Relaxed surfaces of Pt3S5Cs4 (R-3)

Miller indices refer to the conventional cell with roughly a = 10.6 Å, c = 46.3 Å. A slab's termination, or an adsorbate's site, needn't be the most stable one. Unless it was free, the lattice is the bulk crystal's, which may come from another functional.

A (0001) slab (16 Cs, 12 Pt and 20 S atoms), relaxed in r2SCAN:
48
Lattice="10.5502 0 0 -5.2751 9.1368 0 0 0 29.0302" pbc="T T F"
Cs -1.932 3.349 8.206
Cs 3.341 5.789 8.206
Cs -1.409 9.135 8.206
S 1.667 2.893 9.006
S -3.603 6.246 9.006
S 1.936 9.134 9.006
S 5.275 3.046 9.17
S 0 6.091 9.193
Cs 0 0 9.977
Pt 6.43 1.555 10.588
Pt 3.407 2.791 10.588
Pt 0.723 4.35 10.602
Pt 5.989 4.791 10.588
Pt -1.869 6.336 10.602
Pt 1.146 7.588 10.602
S 5.275 3.046 12.041
S 7.375 0.014 12.149
S 1.599 2.743 12.149
S 0 6.091 12.068
S 6.851 6.38 12.149
Cs -1.925 3.462 12.917
Cs 3.239 5.738 12.917
Cs -1.314 9.073 12.917
Cs 0 0 13.639
Cs 5.275 3.046 15.391
Cs 1.314 3.109 16.114
Cs -3.239 6.444 16.114
Cs 1.925 8.72 16.114
S 3.676 0.303 16.881
S 8.45 3.032 16.881
S 3.7 5.802 16.881
S 0 0 16.989
S 0 6.091 16.962
Pt 1.868 0.254 18.443
Pt 9.396 1.491 18.443
Pt -1.146 4.595 18.428
Pt 1.869 5.847 18.428
Pt 4.561 7.391 18.443
Pt -0.723 7.832 18.428
Cs 5.275 3.046 19.053
S 0 6.091 19.837
S 0 0 19.86
S 3.608 0.152 20.025
S 8.614 3.048 20.025
S 3.603 5.936 20.025
Cs 1.409 3.047 20.824
Cs -3.341 6.393 20.824
Cs 1.932 8.833 20.824

A (0001) slab (16 Cs, 12 Pt and 20 S atoms), relaxed in r2SCAN:
48
Lattice="10.5502 0 0 -5.2751 9.1368 0 0 0 30.0363" pbc="T T F"
Cs 0 0 8.166
Cs 6.498 0.001 8.921
Cs 2.026 3.509 8.921
Cs -3.25 5.627 8.921
S 3.117 0.004 9.687
S 8.988 2.697 9.687
S 0 6.091 9.745
S 3.72 6.435 9.687
S 5.275 3.046 9.752
Pt 4.116 1.555 11.218
Pt 7.145 2.787 11.218
Pt -0.712 4.343 11.213
Pt 4.564 4.795 11.218
Pt 1.87 6.349 11.213
Pt -1.158 7.582 11.213
Cs 0 0 11.875
S 5.275 3.046 12.625
S 0 6.091 12.615
S -1.674 2.903 12.81
S 3.598 6.235 12.81
S -1.924 9.135 12.81
Cs 1.909 3.31 13.624
Cs -3.363 5.829 13.624
Cs 1.454 9.135 13.624
Cs -1.454 3.047 16.412
Cs 3.363 6.354 16.412
Cs -1.909 8.873 16.412
S 6.949 0.143 17.226
S 1.924 3.047 17.226
S 6.952 5.947 17.226
S 0 0 17.411
S 0 6.091 17.421
Cs 5.275 3.046 18.162
Pt 8.68 0.259 18.818
Pt 1.159 1.49 18.818
Pt 1.158 4.6 18.824
Pt -1.87 5.834 18.824
Pt 5.986 7.388 18.818
Pt 0.712 7.84 18.824
S 0 0 20.284
S 6.837 0.348 20.35
S 2.158 3.041 20.35
S 6.83 5.747 20.35
S 0 6.091 20.291
Cs -1.223 3.045 21.116
Cs 3.25 6.555 21.116
Cs -2.026 8.674 21.116
Cs 5.275 3.046 21.87
